Relaxed surfaces of LaBi3Ni4O12 (P1)

Miller indices refer to the conventional cell with roughly a = 5.5 Å, b = 5.7 Å, c = 7.9 Å, alpha = 92.2°, beta = 90.8°, gamma = 91.3°. A slab's termination, or an adsorbate's site, needn't be the most stable one. Unless it was free, the lattice is the bulk crystal's, which may come from another functional.

A (-112) slab (12 Bi, 4 La, 16 Ni and 48 O atoms, net moment 2 μB), relaxed in r2SCAN+U with the first 33 atoms held:
80
Lattice="7.7699 0 0 -0.5679 11.1267 0 0 0 26.587" pbc="T T F"
Bi 0.185 5.157 11.318
O -0.066 8.788 11.395
Ni 2.108 2.642 11.608
Ni 5.924 2.65 11.626
Bi 4.154 5.171 11.586
Ni 1.821 8.162 11.648
La 0.015 0.005 11.74
Ni 5.741 8.185 11.651
O 3.769 7.623 11.845
Bi 3.44 10.981 12.015
O 3.995 3.008 12.215
O 2.162 0.83 12.522
O 6.349 4.476 12.513
O 1.188 6.458 12.642
O 5.176 9.887 12.653
O 6.661 1.556 13.302
O 2.351 9.35 13.285
O 1.347 3.646 13.501
O 5.84 7.284 13.507
O 3.815 5.453 13.752
O 4.196 0.454 14.128
Bi 3.879 7.95 14.051
Ni 5.802 5.435 14.34
Bi 0.079 7.964 14.318
Ni 1.849 5.443 14.359
Ni 1.666 10.978 14.384
Ni 5.516 10.955 14.38
La 3.71 2.798 14.472
O -0.306 10.415 14.577
Bi -0.067 2.647 14.747
O -0.08 5.801 14.948
O 2.274 7.269 15.246
O 5.857 3.623 15.255
O 2.837 3.586 7.912
O 6.128 1.751 8.124
O 1.428 9.372 8.241
O 4.035 0.142 8.341
Bi 4.182 2.289 8.749
O 4.096 6.118 8.698
Bi 0.366 2.478 8.805
Ni 2.337 5.233 8.949
Ni 5.826 5.35 9.044
La 3.486 8.327 8.977
O -0.021 4.743 9.102
Ni 1.701 11.003 9.098
Ni 5.442 11.095 9.053
Bi -0.165 8.237 9.228
O 0.311 0.148 9.369
O 5.475 9.242 9.746
O 2.533 1.625 9.896
O 5.239 3.67 9.923
O 1.582 7.007 9.863
O 6.395 6.496 10.575
O 2.423 9.874 10.601
O 5.394 0.896 10.771
O 2.131 4.446 10.764
O 0.092 2.601 10.933
O 1.663 1.54 15.336
O 4.769 9.398 15.418
O 4.953 6.582 15.868
O 6.601 1.055 16.003
O 2.76 4.261 16.225
O 1.793 10.014 16.201
O -0.192 8.108 16.564
O 0.154 3.271 16.827
Bi -0.189 10.808 16.77
O 4.037 1.881 17.007
Ni 5.839 2.663 17.007
Ni 1.885 8.128 16.995
Ni 2.052 2.434 17.087
Ni 5.484 8.207 17.058
Bi 3.788 10.643 17.08
La 7.447 5.648 17.309
Bi 3.907 5.617 17.431
O 3.587 8.656 17.748
O 5.961 10.022 17.785
O 5.382 4.217 17.96
O 2.012 6.361 17.955
O 1.379 0.872 18.051
O 5.498 6.751 18.367

A (103) slab (15 Bi, 5 La, 20 Ni and 60 O atoms, net moment 1.8 μB), relaxed in r2SCAN+U with the first 33 atoms held:
100
Lattice="5.6457 0 0 -0.1195 17.9375 0 0 0 26.755" pbc="T T F"
O 0.959 4.887 11.413
Ni 2.814 4.192 11.937
Ni 0.006 13.084 11.932
Bi 3.225 7.602 12.485
La 5.254 16.465 12.521
O 5.233 6.903 12.737
O 4.521 3.429 12.793
O 3.917 12.395 12.791
O 2.919 15.72 12.844
O 3.718 0.606 12.949
Ni 0.035 1.743 13.125
O 4.375 9.411 13.111
Ni 2.798 10.69 13.071
O 1.248 11.958 13.145
O 1.788 2.954 13.247
O 2.666 5.754 13.335
O 1.8 8.914 13.548
Bi 2.432 13.789 13.475
O 0.371 14.394 13.537
Bi 0.308 4.92 13.576
O 0.922 0.042 13.746
Ni -0.031 8.238 14.265
Ni 2.657 17.285 14.27
Bi 3.188 2.757 14.818
La 5.216 11.62 14.854
O 5.196 2.058 15.07
O 3.879 7.55 15.124
O 4.365 16.522 15.126
O 2.882 10.875 15.177
O 3.562 13.699 15.282
O 4.338 4.566 15.443
Ni 2.76 5.844 15.403
Ni 5.524 14.835 15.457
Bi 3.259 17.289 8.032
O 3.094 7.321 8.091
La 5.276 8.204 8.084
O 3.935 3.996 8.192
O 4.587 13.142 8.292
O 5.329 16.433 8.262
O 4.448 1.302 8.459
O 1.533 3.644 8.481
O 3.895 10.405 8.515
O 1.501 12.668 8.505
Ni 2.933 2.463 8.582
Ni 0.006 11.464 8.583
O 2.336 15.364 8.846
Bi 2.564 5.493 8.917
O 0.572 6.191 8.915
O 1.939 0.845 8.969
O 0.975 9.733 8.998
Bi 0.362 14.573 9.027
Ni 0.125 0.066 9.608
Ni 2.805 9.042 9.595
Bi 3.141 12.18 9.779
La 5.417 3.392 10.052
O 3.835 17.289 10.316
O 4.567 8.253 10.4
O 5.215 11.762 10.507
O 3.067 2.663 10.581
O 3.761 5.463 10.636
Ni 0.102 6.59 10.824
O 4.829 14.591 10.778
Ni 2.827 15.517 10.769
O 1.83 7.782 10.902
O 1.267 16.869 10.857
O 2.606 10.518 11.017
O 1.957 13.705 11.099
Bi 2.519 0.74 11.203
O 0.465 1.351 11.214
Bi 0.316 9.798 11.276
O 1.22 7.099 15.479
O 1.608 16.028 15.51
O 2.613 0.861 15.614
Bi 2.395 8.957 15.771
O 0.321 9.508 15.817
Bi 0.291 0.137 15.884
O 1.761 4.063 15.908
O 0.81 13.176 16.088
Ni 5.497 3.296 16.702
Ni 2.649 12.371 16.686
Bi 3.002 15.724 17.051
La 5.179 6.71 17.197
O 3.767 2.592 17.327
O 4.428 11.677 17.291
O 5.045 15.106 17.443
Ni 2.763 0.913 17.62
O 3.522 8.821 17.571
O 2.847 6.109 17.668
Ni 5.402 9.968 17.693
O 1.143 2.06 17.768
O 4.113 17.515 17.796
O 1.392 11.199 17.878
O 2.456 13.988 18.015
Bi 2.203 3.951 18.114
O 0.19 4.689 18.083
O 1.692 17.084 18.149
Bi 0.267 12.966 18.208
Ni -0.034 16.64 18.431
Ni 2.256 7.722 18.515
O 0.541 8.314 18.51

A (1-20) slab (15 Bi, 5 La, 20 Ni and 60 O atoms, net moment 2 μB), relaxed in r2SCAN+U with the first 36 atoms held:
100
Lattice="7.7848 0 0 0.2064 12.1104 0 0 0 28.1092" pbc="T T F"
O 2.659 0.087 11.756
O 5.721 12.038 11.77
O 3.992 4.433 11.94
Bi 3.858 2.194 12.292
O 4.123 9.22 12.308
Ni 6.019 8.42 12.552
Ni 2.179 8.474 12.592
La 0.153 2.573 12.832
O 0.207 7.685 12.772
O 0.139 0.175 13.214
O 6.46 4.612 13.29
Bi 4.131 6.011 13.381
O 6.687 10.108 13.402
O 1.495 4.81 13.493
Ni 2.278 12.092 13.805
Ni 6.125 12.057 13.811
O 2.067 10.087 13.85
O 2.545 1.984 14.058
Bi 7.728 6.125 14.137
O 5.43 1.908 14.208
O 5.702 7.28 14.276
O 2.846 7.439 14.261
O 4.179 11.785 14.446
O 4.104 4.462 14.814
Bi 4.045 9.546 14.797
Ni 2.16 3.716 15.097
Ni 6 3.662 15.058
O 0.187 2.927 15.278
La 0.34 9.926 15.337
O 0.326 7.527 15.72
O 6.647 11.964 15.796
Bi 4.112 1.252 15.886
O 6.667 5.35 15.907
O 1.475 0.052 15.998
Ni 2.259 7.334 16.311
Ni 6.105 7.299 16.316
La 0.253 11.981 8.069
O 6.251 1.92 8.255
Bi 4.145 3.276 8.426
O 1.331 1.931 8.464
O 0.203 9.707 8.453
O 5.741 7.444 8.818
O 2.034 7.641 8.848
Ni 5.944 9.401 8.939
O 2.378 11.333 9.02
Bi 7.573 3.417 9.122
Ni 2.034 9.494 9.055
O 5.654 4.559 9.205
O 5.547 11.329 9.196
O 3.011 5.015 9.393
O 3.855 9.193 9.467
Bi 3.915 6.926 9.785
O 3.955 1.785 9.869
Ni 5.836 1.016 10.051
Ni 2 1.084 10.109
La 7.879 7.348 10.214
O 0.008 0.332 10.334
O 0.175 5.056 10.694
O 6.457 9.347 10.848
O 6.563 2.737 10.902
Bi 4.178 10.805 10.859
O 1.481 9.523 11.033
O 1.88 2.756 11.304
Ni 5.979 4.691 11.258
Ni 2.111 4.785 11.266
O 5.384 6.678 11.538
O 2.611 6.789 11.507
Bi 7.74 10.863 11.679
O 2.042 5.342 16.304
O 5.716 9.414 16.388
O 2.747 9.356 16.533
Bi 7.715 1.347 16.71
O 5.643 2.546 16.736
O 2.828 2.715 16.752
O 4.189 7.052 16.948
Bi 3.949 4.79 17.389
O 4.264 11.803 17.389
Ni 6.163 10.951 17.459
Ni 2.203 11.055 17.637
O 0.297 10.191 17.698
La 0.271 5.165 17.902
O 6.547 0.496 18.33
O 0.244 2.748 18.261
O 6.607 7.34 18.255
O 1.862 7.486 18.369
Bi 4.023 8.555 18.489
Ni 2.27 2.511 18.72
Ni 5.958 2.524 18.709
O 5.75 4.562 18.826
O 1.979 0.566 18.913
O 2.508 4.555 18.964
O 5.605 9.879 19.005
Bi 0.176 8.73 19.215
O 4.168 2.14 19.322
O 2.785 10.013 19.251
Bi 3.884 0.06 19.599
Ni 6.034 6.215 19.794
Ni 2.228 6.261 19.887
O 4.166 6.972 19.901
O 0.245 6.129 20.142

A (10-3) slab (15 Bi, 5 La, 20 Ni and 60 O atoms, net moment 1.1 μB), relaxed in r2SCAN+U with the first 30 atoms held:
100
Lattice="5.6457 0 0 -0.343 17.8841 0 0 0 27.0517" pbc="T T F"
O 1.636 3.311 11.511
O 1.945 12.354 11.475
O 2.785 15.522 11.568
O 0.722 6.943 11.7
Bi 0.428 16.229 12.072
Bi 2.782 7.27 12.213
Ni 0.191 13.013 12.499
Ni 3.186 4.042 12.55
Bi 3.651 0.664 12.991
La -0.079 9.7 13.052
O 0.013 1.296 13.382
O 3.232 10.417 13.433
O 1.079 14.557 13.444
O 4.763 4.869 13.526
O 3.875 13.583 13.498
O 2.188 5.521 13.642
Ni 0.357 6.502 13.725
O 4.267 7.603 13.729
Ni 2.934 15.4 13.661
O 4.641 16.545 13.725
O 1.907 17.196 13.815
O 3.091 2.48 13.908
O 1.599 8.152 13.85
O 0.684 11.784 14.04
Bi 0.734 3.187 14.411
Bi 2.745 12.112 14.552
Ni 0.154 17.854 14.839
Ni 3.148 8.883 14.89
Bi 3.613 5.506 15.331
La -0.116 14.542 15.391
Ni 3.335 12.167 8.211
Ni 0.181 3.278 8.289
Bi 3.516 8.544 8.576
La 5.25 17.543 8.618
O 5.022 12.756 8.662
O 3.495 0.816 8.753
O 4.204 3.927 8.814
O -0.154 9.684 8.813
O 1.935 13.301 8.849
O 1.663 4.234 8.88
O 4.724 6.83 9.091
Ni 0.322 14.508 9.107
O 4.115 15.558 9.086
O 0.794 1.791 9.248
Ni 3.086 5.613 9.157
O 2.664 10.72 9.165
O 1.999 7.283 9.33
O 1.215 16.244 9.318
Bi 2.834 2.471 9.844
Bi 0.646 11.336 9.822
Ni 0.37 8.155 10.086
Ni 2.841 17.036 10.154
Bi 3.365 13.896 10.522
La 0.061 4.979 10.704
O -0.187 14.267 11.033
O 3.908 8.751 11.059
O 1.255 9.668 11.141
O 4.512 17.849 11.096
O 3.327 5.523 11.151
O 2.26 0.661 11.286
O 4.34 2.787 11.345
Ni 0.407 1.632 11.367
Ni 3.042 10.595 11.356
O 4.829 11.588 11.367
O -0.021 6.258 15.714
O 1.315 1.529 15.829
O 4.788 9.688 15.845
O 4.169 0.544 15.906
O 3.232 15.27 15.888
Ni 3.219 2.374 16.014
O 4.9 3.602 15.999
O 2.163 10.337 15.973
O 2.143 4.163 16.062
O 2.9 7.365 16.126
Ni 0.325 11.364 16.053
O 4.205 12.397 16.057
O 1.578 12.991 16.143
O 0.736 16.573 16.284
Bi 0.597 8.053 16.959
Bi 2.783 16.959 17.02
Ni 0.463 4.9 17.157
Ni 3.098 13.697 17.262
Bi 3.581 10.369 17.641
La 0.145 1.453 17.821
O 3.957 5.531 17.789
O -0.09 11.179 18.021
O 4.983 14.314 17.979
O 3.515 2.304 18.05
Ni 3.124 7.231 18.079
O 1.449 6.392 18.177
Ni 0.286 15.945 18.189
O 4.605 8.333 18.304
O 4.421 17.046 18.341
O 2.225 8.862 18.379
O 1.773 14.8 18.42
O 2.726 12.113 18.547
O 0.928 3.579 18.559
O 1.398 17.449 18.555
Bi 2.919 4.029 19.029
Bi 0.694 12.963 19.073

A (110) slab (9 Bi, 3 La, 12 Ni and 36 O atoms), relaxed in r2SCAN+U with the first 23 atoms held:
60
Lattice="7.7848 0 0 0.1483 7.8224 0 0 0 27.251" pbc="T T F"
O 2.472 3.399 11.523
O 7.617 1.9 11.699
O 5.328 3.457 11.672
La 7.731 7.469 12.715
Bi 7.354 3.643 12.82
O 2.191 0.989 12.943
O 5.075 1.153 12.975
O 1.674 5.996 12.972
Bi 3.757 2.948 13.14
O 6.293 5.559 13.076
Bi 3.652 7.055 13.23
O 3.73 4.753 14.231
O 1.121 3.387 14.262
O 6.086 3.248 14.509
O 7.569 0.678 14.915
Ni 1.717 1.299 14.937
Ni 1.786 5.232 14.87
Ni 5.625 5.209 14.933
Ni 5.564 1.314 14.969
O 3.617 2 15.055
O 2.453 7.123 15.403
O 7.598 5.624 15.579
O 5.309 7.181 15.552
O 7.744 6.517 7.904
Bi 3.407 2.845 8.839
La 7.58 4.188 8.8
O 1.32 2.118 8.942
O 6.365 1.938 8.96
Bi 7.586 0.272 9.139
O 2.337 4.812 9.134
O 5.262 4.9 9.11
Bi 3.811 6.469 9.113
O 3.726 1.363 10.254
O 6.284 7.426 10.534
O 1.419 7.488 10.466
Ni 5.605 1.571 11.001
O 7.734 4.768 10.994
Ni 1.821 1.571 11.051
Ni 1.931 5.273 11.13
Ni 5.72 5.379 11.093
O 3.812 6.094 11.145
O 1.531 1.93 16.729
La 7.506 3.439 16.708
O 4.926 4.783 16.75
Bi 7.314 7.31 16.741
O 2.099 4.747 16.75
O 6.272 1.396 17.019
Bi 3.731 6.71 17.056
Bi 3.365 3.123 17.301
O 3.497 0.818 18.013
O 1.12 7.243 18.122
O 5.808 6.999 18.297
Ni 1.641 1.203 18.518
O 7.415 4.714 18.548
Ni 5.286 1.103 18.625
O 4.978 3.022 18.712
Ni 5.508 4.992 18.677
Ni 1.515 5.121 18.673
O 3.464 5.668 18.841
O 2.033 3.088 18.951

A (112) slab (12 Bi, 4 La, 16 Ni and 48 O atoms), relaxed in r2SCAN+U with the first 30 atoms held:
80
Lattice="7.8238 0 0 -0.5254 11.1181 0 0 0 26.3596" pbc="T T F"
Bi 3.665 5.262 11.562
La -0.168 5.553 11.7
Ni 2.131 2.528 11.849
Ni 5.756 8.169 11.84
Ni 6.026 2.511 11.883
O 4.084 3.18 11.893
Ni 1.866 8.126 11.892
Bi 3.898 10.625 11.943
O 0.165 1.843 12.045
Bi 0.179 10.819 12.007
O 3.853 8.249 12.662
O 6.198 10.013 12.745
O 2.474 0.784 12.832
O 1.272 6.631 13.108
O 6.624 3.994 13.252
O 1.129 9.396 13.293
O 6.268 7.089 13.514
O 5.87 1.526 13.696
O 1.679 3.485 13.682
O 3.89 5.37 13.681
Bi -0.058 2.49 14.278
La 3.932 2.781 14.416
O 0.361 0.409 14.608
Ni 2.033 5.397 14.556
Ni 5.967 5.355 14.608
Ni 1.778 10.858 14.599
Ni 5.707 10.875 14.565
Bi 0.175 7.853 14.659
Bi 4.28 8.047 14.722
O 3.741 10.189 14.761
O 6.078 9.583 8.113
O 6.596 1.284 8.226
O 1.304 3.59 8.155
O 5.514 7.014 8.316
O 1.276 8.882 8.298
O 3.43 10.951 8.504
La 3.661 8.46 8.75
Bi 4.165 2.02 8.918
Bi 7.31 8.038 8.9
O 0.007 5.98 9.149
Ni 1.902 5.136 9.23
Ni 5.803 5.341 9.243
Ni 1.562 10.703 9.194
Bi 0.229 2.33 9.287
Ni 5.603 10.893 9.304
O 3.931 4.622 9.417
O 2.237 1.552 9.936
O -0.309 11.044 9.957
O 6.628 3.59 10.195
O 4.96 9.438 10.392
O 5.327 1.083 10.519
O 2.59 6.814 10.458
O 2.094 9.867 10.875
O 1.755 4.293 11.022
O 5.451 6.234 11.029
O -0.238 8.188 10.981
O 0.114 5.46 15.323
O 2.467 7.214 15.444
O 6.098 9.174 15.594
O 2.897 1.207 15.794
O 5.354 3.948 15.839
O 5.196 6.616 15.993
O 0.174 2.498 16.417
O 2.449 4.302 16.371
O 1.567 9.733 16.431
O 5.854 0.759 16.663
La 0.34 0.033 17.05
Ni 2.352 2.47 17.231
Ni 6.095 2.703 17.199
Ni 2.104 7.972 17.25
Ni 5.84 8.011 17.192
Bi 3.368 10.91 17.165
Bi 0.466 5.415 17.371
O -0.143 7.451 17.431
O 4.001 8.694 17.409
Bi 4.207 4.941 17.54
O 4.19 2.858 17.969
O 6.795 4.331 18.218
O 2.149 6.23 18.245
O 2.08 0.845 18.263
